Relaxed surfaces of Cu2CdSiSe4 (Pmn21)

Miller indices refer to the conventional cell with roughly a = 7.9 Å, b = 6.7 Å, c = 6.5 Å. A slab's termination, or an adsorbate's site, needn't be the most stable one. Unless it was free, the lattice is the bulk crystal's, which may come from another functional.

A (110) slab (4 Cd, 8 Cu, 16 Se and 4 Si atoms), relaxed in PBEsol:
32
Lattice="6.5187 0 0 0 10.4394 0 0 0 23.6706" pbc="T T F"
Se 2.627 7.681 7.201
Se 5.548 4.992 7.66
Cd 0.242 7.234 8.066
Cu 3.383 5.718 8.208
Se 2.448 0.738 8.321
Si 3.165 9.118 8.91
Se 5.482 9.341 8.853
Cu 0.327 0.804 9.181
Se 2.159 4.155 9.419
Si 6.387 4.404 9.7
Cu 3.045 2.063 10.175
Se 5.473 2.358 10.198
Cu 6.5 8.273 10.74
Se 2.359 8.408 10.967
Cd 3.191 5.882 11.142
Se 5.829 6.003 11.281
Se 2.57 1.405 12.389
Cd 6.45 1.526 12.528
Se 5.618 9.439 12.703
Cu 3.241 9.574 12.931
Se 2.214 5.05 13.472
Cu 6.305 5.345 13.496
Si 3.128 3.004 13.971
Se 5.419 3.253 14.252
Cu 3.587 6.603 14.49
Se 2.223 8.506 14.818
Si 6.424 8.729 14.76
Se 5.707 6.669 15.35
Cu 0.124 1.689 15.463
Cd 3.502 0.174 15.605
Se 2.289 2.415 16.01
Se 5.886 10.167 16.47

A (010) slab (4 Cd, 8 Cu, 16 Se and 4 Si atoms), relaxed in PBEsol:
32
Lattice="6.5187 0 0 0 7.9558 0 0 0 25.7972" pbc="T T F"
Se 5.634 2.164 7.149
Se 5.634 5.792 7.149
Se 2.197 3.978 7.899
Cu 3.481 2.046 7.996
Cu 3.481 5.91 7.996
Si 6.408 3.978 8.311
Cd 6.339 0 8.487
Se 2.505 0 8.567
Cd 3.219 3.978 10.381
Se 5.861 3.978 10.558
Si 3.184 0 10.768
Se 5.486 0 10.958
Cu 6.505 2.005 11.726
Cu 6.505 5.951 11.726
Se 2.365 1.869 11.833
Se 2.365 6.087 11.833
Se 5.624 2.109 13.964
Se 5.624 5.847 13.964
Cu 3.246 1.973 14.072
Cu 3.246 5.983 14.072
Se 2.227 3.978 14.839
Si 6.443 3.978 15.03
Se 2.602 0 15.239
Cd 6.479 0 15.417
Se 5.765 3.978 17.231
Cd 3.08 3.978 17.31
Si 3.148 0 17.486
Cu 0.222 1.932 17.801
Cu 0.222 6.023 17.801
Se 5.456 0 17.898
Se 2.375 1.814 18.649
Se 2.375 6.142 18.649

A (101) slab (6 Cd, 12 Cu, 24 Se and 6 Si atoms), relaxed in PBEsol with the first 22 atoms held:
48
Lattice="6.7591 0 0 0 10.2853 0 0 0 29.5068" pbc="T T F"
Se 4.794 0.639 11.48
Se 1.965 5.782 11.48
Cd 2.364 0.023 12.232
Cd 4.395 5.165 12.232
Se 1.05 2.228 12.934
Se 5.709 7.371 12.934
Cu 5.577 1.554 13.53
Cu 1.182 6.697 13.53
Se 4.406 3.495 14.271
Se 2.353 8.637 14.271
Si 2.182 3.11 14.74
Si 4.577 8.253 14.74
Se 1.05 5.055 15.251
Se 5.709 10.197 15.251
Cu 5.577 4.603 16.028
Cu 1.182 9.746 16.028
Se 1.965 1.651 16.522
Se 4.794 6.793 16.522
Cd 4.395 1.034 17.275
Cd 2.364 6.177 17.275
Se 5.709 3.239 17.977
Se 1.05 8.382 17.977
Se 5.832 1.383 7.821
Se 0.704 6.82 7.846
Cd 6.098 9.124 8.04
Se 2.54 2.694 8.957
Cu 1.045 0.95 9.124
Cu 5.777 5.794 9.101
Se 4.193 7.529 9.097
Si 4.595 2.071 9.659
Si 1.983 7.304 9.711
Se 5.831 3.904 10.385
Se 0.91 9.228 10.432
Cu 1.394 3.454 10.883
Cu 5.327 8.642 10.903
Cu 1.176 2.509 18.62
Cu 5.61 7.656 18.595
Se 2.401 4.468 19.342
Se 4.315 9.62 19.285
Si 4.722 4.309 19.789
Si 2.108 9.076 19.898
Se 0.817 0.747 20.247
Cu 1.148 6.106 20.449
Se 5.588 6.251 20.476
Cu 5.202 1.003 20.589
Cd 2.75 2.048 21.067
Se 4.965 3.014 21.737
Se 2.145 7.822 21.679

A (120) slab (8 Cd, 16 Cu, 32 Se and 8 Si atoms), relaxed in PBEsol:
64
Lattice="6.5187 0 0 0 17.2877 0 0 0 27.8725" pbc="T T F"
Se 5.552 2.94 7.233
Se 2.654 5.672 7.506
Cu 3.379 3.497 7.953
Cd 0.296 4.944 8.259
Se 2.166 1.587 8.527
Se 5.59 16.862 8.64
Si 6.375 1.683 8.954
Cu 3.439 17.177 9.46
Si 3.191 6.494 9.584
Se 5.511 6.712 9.653
Se 2.465 8.633 9.727
Se 5.615 12.992 10.265
Cu 0.312 8.479 10.498
Cd 6.335 15.463 10.745
Cd 3.228 2.61 10.8
Se 2.493 15.535 10.837
Se 5.877 2.718 10.971
Cu 3.472 13.422 11.04
Cu 6.514 5.063 11.079
Se 2.384 5.119 11.269
Se 2.189 11.657 11.824
Cu 3.092 9.439 11.855
Se 5.503 9.76 11.889
Si 6.416 11.881 12.092
Si 3.178 16.461 12.833
Cu 6.497 1.406 12.853
Se 2.358 1.312 12.993
Se 5.481 16.55 12.958
Se 5.627 5.715 13.265
Cu 3.255 5.884 13.37
Se 2.561 8.135 13.753
Cd 6.44 8.218 13.848
Cd 3.181 12.731 14.025
Se 5.82 12.814 14.12
Cu 6.514 15.065 14.503
Se 2.367 15.234 14.607
Se 5.618 2.349 14.879
Se 2.222 4.399 14.914
Cu 3.237 2.255 15.019
Si 6.437 4.488 15.04
Si 3.157 9.068 15.781
Se 5.448 9.291 16.049
Se 2.244 11.189 15.984
Cu 6.352 11.51 16.017
Se 5.644 15.83 16.603
Cu 0.212 7.527 16.832
Cu 3.254 15.886 16.794
Se 2.618 0.943 16.902
Se 5.752 5.414 17.035
Cd 6.487 1.051 17.072
Cd 3.076 5.486 17.128
Cu 3.571 12.47 17.375
Se 2.356 7.957 17.608
Se 5.725 12.316 18.146
Se 2.251 14.237 18.22
Si 6.45 14.455 18.288
Cu 0.179 3.772 18.412
Si 3.116 1.978 18.919
Se 2.331 4.087 19.232
Se 5.425 2.074 19.345
Cd 3.556 16.005 19.613
Cu 0.12 0.164 19.919
Se 5.913 15.277 20.366
Se 2.292 0.721 20.639

A (113) slab (12 Cd, 24 Cu, 48 Se and 12 Si atoms), relaxed in PBEsol with the first 35 atoms held:
96
Lattice="10.4394 0 0 2.6895 16.7719 0 0 0 26.2071" pbc="T T F"
Cd 2.846 3.072 11.009
Cu 6.485 11.104 11.194
Se 8.12 0.199 11.293
Se 7.229 8.85 11.433
Cu 9.675 2.026 11.486
Cd 2.875 10.032 11.61
Se 3.664 7.495 11.753
Si 5.995 0.821 11.94
Se 10.512 6.614 11.996
Se 7.245 15.795 12.04
Cu 9.49 8.752 12.186
Se 3.648 14.405 12.376
Cu 4.984 16.403 12.496
Se 6.449 5.314 12.673
Si 5.789 7.524 12.65
Se 10.025 13.013 12.834
Cd 11.598 15.098 13.011
Cu 2.109 6.358 13.196
Se 6.433 12.225 13.295
Se 2.853 4.104 13.435
Cu 7.988 14.052 13.488
Cd 8.939 5.286 13.612
Se 9.727 2.748 13.756
Si 4.308 12.846 13.943
Se 6.136 1.868 13.998
Se 2.869 11.049 14.042
Cu 5.113 4.006 14.188
Se 9.711 9.659 14.378
Cu 11.047 11.657 14.498
Se 2.073 0.568 14.675
Si 1.413 2.778 14.652
Se 5.648 8.267 14.836
Cd 7.222 10.352 15.013
Cu 8.172 1.612 15.198
Se 2.057 7.479 15.297
Se 6.359 9.357 7.234
Se 2.793 1.279 7.277
Se 2.683 8.506 7.588
Se 9.808 0.001 7.71
Se 8.892 16.256 7.758
Cu 2.291 3.257 8.2
Se 9.72 7.07 8.296
Cd 10.164 2.445 8.37
Cu 4.783 1.135 8.521
Si 4.509 9.366 8.525
Se 5.494 5.652 8.553
Si 4.139 16.729 8.649
Cu 7.301 10.797 8.673
Se 4.868 14.601 8.668
Cu 11.262 8.753 8.913
Cd 7.223 7.456 9.077
Cu 10.766 15.83 9.127
Se 11.575 13.545 9.245
Cu 3.79 7.143 9.277
Se 2.151 5.156 9.422
Cd 7.382 15.075 9.4
Si 10.347 5.632 9.916
Se 4.433 11.214 9.911
Se 8.06 12.482 9.937
Se 8.855 3.874 10.079
Cu 3.304 13.576 10.138
Se 5.359 2.442 10.433
Cu 6.481 4.666 10.389
Si 10.266 12.355 10.611
Se 1.285 0.96 10.816
Se 10.814 10.094 10.759
Se 11.652 16.084 15.481
Cd 4.553 0.414 15.595
Cu 3.568 9.365 15.577
Se 8.084 14.702 15.764
Se 8.923 6.411 16.024
Se 4.286 13.862 16.037
Si 10.426 8.198 16.067
Cd 3.197 5.345 16.245
Se 5.764 4.969 16.364
Cu 3.474 16.251 16.449
Cu 6.458 13.175 16.483
Cu 6.855 7.495 16.701
Se 10.802 12.52 16.73
Cu 9.664 4.382 16.799
Si 10.197 14.778 16.766
Se 1.429 3.544 16.853
Si 6.242 2.833 16.984
Cd 2.894 11.85 16.994
Se 8.418 2.552 17.488
Cu 9.392 10.771 17.491
Se 7.174 11.3 17.613
Cu 2.456 1.583 17.706
Se 4.788 1.494 18.025
Si 5.932 9.39 17.984
Se 3.673 9.561 17.975
Se 10.728 9.01 18.098
Cd 9.448 0.027 18.554
Se 4.169 16.541 18.704
Se 9.98 15.529 18.853
Se 6.913 7.757 19.018

A (001) slab (4 Cd, 8 Cu, 16 Se and 4 Si atoms), relaxed in PBEsol with the first 12 atoms held:
32
Lattice="6.7591 0 0 0 7.9558 0 0 0 27.2989" pbc="T T F"
Si 4.577 0 11.287
Cu 1.182 1.971 11.337
Cd 4.395 3.978 11.304
Cu 1.182 5.985 11.337
Se 4.794 0 13.59
Se 1.05 2.151 13.709
Se 1.05 5.805 13.709
Se 4.406 3.978 13.94
Si 2.182 3.978 14.546
Cd 2.364 0 14.563
Cu 5.577 2.007 14.596
Cu 5.577 5.949 14.596
Se 0.964 2.208 7.085
Se 4.197 3.978 7.069
Se 0.964 5.747 7.085
Si 2.124 3.978 8.021
Cd 1.733 0 8.185
Cu 5.68 2.627 8.215
Cu 5.68 5.329 8.215
Se 1.972 3.978 10.339
Se 5.714 1.828 10.451
Se 5.714 6.127 10.451
Se 2.345 0 10.721
Se 2.039 3.978 16.876
Se 5.671 1.738 16.966
Se 5.671 6.218 16.966
Se 2.464 0 17.22
Cu 1.173 1.872 17.271
Cu 1.173 6.084 17.271
Cd 4.578 3.978 17.427
Si 4.61 0 18.173
Se 4.718 0 20.269

A (011) slab (6 Cd, 12 Cu, 24 Se and 6 Si atoms), relaxed in PBEsol with the first 19 atoms held:
48
Lattice="7.9558 0 0 0 9.3904 0 0 0 28.4563" pbc="T T F"
Se 0 0.111 11.518
Cu 2.007 5.374 11.882
Cu 5.949 5.374 11.882
Se 2.151 3.151 12.793
Se 5.805 3.151 12.793
Cd 3.978 8.464 13.383
Si 0 8.322 13.498
Se 1.827 6.926 13.68
Se 6.129 6.926 13.68
Si 3.978 2.918 14.181
Cd 0 2.798 14.32
Se 0 0.374 15.306
Se 3.978 0.896 15.288
Se 3.978 4.673 15.688
Cu 1.971 5.935 15.869
Cu 5.985 5.935 15.869
Se 0 4.636 16.21
Cu 2.007 0.509 16.574
Cu 5.949 0.509 16.574
Se 2.171 7.661 8.016
Se 5.792 7.833 7.984
Cu 1.953 0.367 8.806
Se 6.386 2.204 8.844
Si 0.003 3.911 8.797
Se 1.967 2.626 8.965
Si 4.049 7.723 9.346
Cd 4.364 3.646 9.376
Cd 7.87 7.663 9.548
Se 7.953 5.261 10.699
Se 3.976 5.816 10.697
Se 4.006 0.089 10.942
Cu 2.011 1.403 11.132
Cu 5.968 1.453 11.095
Se 2.104 7.684 17.474
Se 5.81 7.673 17.484
Si 0.034 3.475 18.206
Cd 4.004 3.77 18.196
Se 1.895 2.106 18.309
Se 6.115 2.112 18.319
Si 3.949 7.586 18.877
Cd 7.95 7.394 19.163
Cu 6.37 0.547 20.044
Cu 1.59 0.556 20.042
Se 0.235 4.817 20.029
Cu 6.005 5.304 19.967
Se 3.787 5.609 20.063
Se 3.98 9.293 20.351
Se 0.005 8.873 21.282

A (112) slab (8 Cd, 16 Cu, 32 Se and 8 Si atoms), relaxed in PBEsol with the first 24 atoms held:
64
Lattice="10.4394 0 0 -1.6868 12.1913 0 0 0 25.0475" pbc="T T F"
Se 9.727 2.943 10.675
Cd 7.222 10.65 10.666
Se 5.648 8.564 10.835
Cu 5.113 4.255 10.895
Se 6.136 2.114 11.059
Cu 3.612 9.696 11.309
Se 2.057 7.863 11.419
Si 1.413 3.12 11.554
Se 2.073 0.943 11.94
Si -0.068 8.582 11.955
Cu 8.172 2.059 12.284
Se 8.932 6.825 12.349
Cu 6.671 7.5 12.699
Cd 4.562 1.07 12.871
Se 5.335 5.509 12.908
Se 7.229 12.066 12.89
Cd 2.846 6.297 13.421
Se 3.664 10.781 13.429
Se 1.272 4.211 13.589
Cu -0.95 12.093 13.649
Se 0.073 9.953 13.813
Cu 9.675 5.343 14.063
Se 8.12 3.51 14.173
Si 5.789 10.958 14.308
Se 7.144 8.66 7.326
Se 5.319 1.863 7.374
Se 1.148 0.486 7.688
Se 0.384 6.885 7.867
Se 3.908 6.907 7.904
Cd 2.892 2.151 8.356
Cu 5.967 3.753 8.414
Cd 2.305 8.872 8.448
Cu 9.119 8.302 8.458
Se 6.397 12.07 8.61
Si 5.94 7.503 8.746
Cu 9.948 1.246 9.099
Si 6.041 0.646 9.195
Se 6.821 5.486 9.548
Cu 2.007 6.319 9.503
Se 2.696 11.204 9.671
Cu 0.325 12.069 9.791
Cd 9.545 5.693 9.871
Se 2.849 4.184 10.107
Se -0.729 9.874 10.198
Se 6.496 8.772 14.683
Si 5.943 4.288 14.781
Se 4.493 2.52 15.081
Cu 1.95 10.417 15.169
Cd 9.199 1.453 15.489
Se 1.345 1.23 15.637
Cu 2.407 3.723 15.588
Se 2.703 7.788 15.648
Cd 8.969 8.832 15.632
Cu 4.957 7.348 15.712
Cu 7.99 5.247 15.868
Cu 5.329 0.636 16.103
Si 1.653 5.911 16.422
Se -0.571 6.428 16.439
Se 5.797 11.953 16.378
Se 5.873 5.461 16.738
Si 0.242 11.481 16.701
Se 2.377 11.298 17.318
Se 2.458 4.451 17.809
Se -1.301 10.345 17.751
